Mn3Cr5Fe3Si5 (R3m)

Mn3Cr5Fe3Si5 was built from Mn3Fe8Si5 (Pm-3m; itself a constructed crystal) by replacing 62.5% of the Fe by Cr in an ordered pattern.

We optimised the atoms and lattice with plane-wave PBEsol, keeping the symmetry. For comparison we relaxed it with the machine-learned potential MACE-MPA-0.

Computing times, on virtual CPUs of a shared AMD EPYC server
Method | k-points | One run
PBEsol | 6×6×6 | 2.7 min on 1 CPU
MACE-MPA-0 | n/a | under 1 s on 1 CPU
PBEsol+DMFT (w2dynamics) | 6×6×6 | not given
One run is the wall time to compute the 16-atom cell from scratch, at fixed geometry with those k-points, plus any analysis of its bands, orbitals and charges, which differs between methods. DMFT's k-points and times are for primitive cells, which can have fewer atoms, and one run covers its bands and all the iterations of its loop.

The formation energy's elemental references include antiferromagnetic fcc Mn. The spins were started parallel, and another order may lie lower.

The crystal is trigonal, R3m (No. 160, hexagonal axes), with a = 7.920 Å, c = 9.756 Å. Its sites are Si 3a (0, 0, 0.995), 3a (0, 0, 0.504), 9b (0.3424, 0.1712, 0.166); Mn 9b (0.1612, 0.3223, 0.332); Cr 3a (0, 0, 0.246), 3a (0, 0, 0.746), 9b (0.1659, 0.3318, 0.085); Fe 9b (0.5039, 0.0078, 0.253).

Property | Method and value
Formation energy (eV/atom) | MACE-MPA-0 gives −0.273
Volume per atom (Å³) | MACE-MPA-0 gives 11.24
Bulk modulus (GPa) | MACE-MPA-0 gives 170

The hybrid HSE06 in a DFT program has no result, as its electronic state failed the program's own checks. Dynamical mean-field theory (PBEsol+DMFT in w2dynamics; U = 4.5 eV and J = 0.7 eV on Cr d; U = 6.6 eV and J = 0.82 eV on Fe d; U = 6 eV and J = 0.76 eV on Mn d) describes the paramagnet at 600 K. Such results depend on U and J. The paramagnet is a metal whose quasiparticles are damped, so its mass enhancement is rough. It has a mass enhancement of 2.8 and unscreened d moments of up to 1.8 μB.

At 0 K, PBEsol finds no imaginary vibration at the zone centre. Its PBEsol energy of mixing from Mn3Fe8Si5 and Mn3Cr8Si5 in the Pm-3m structure is −17 meV/atom.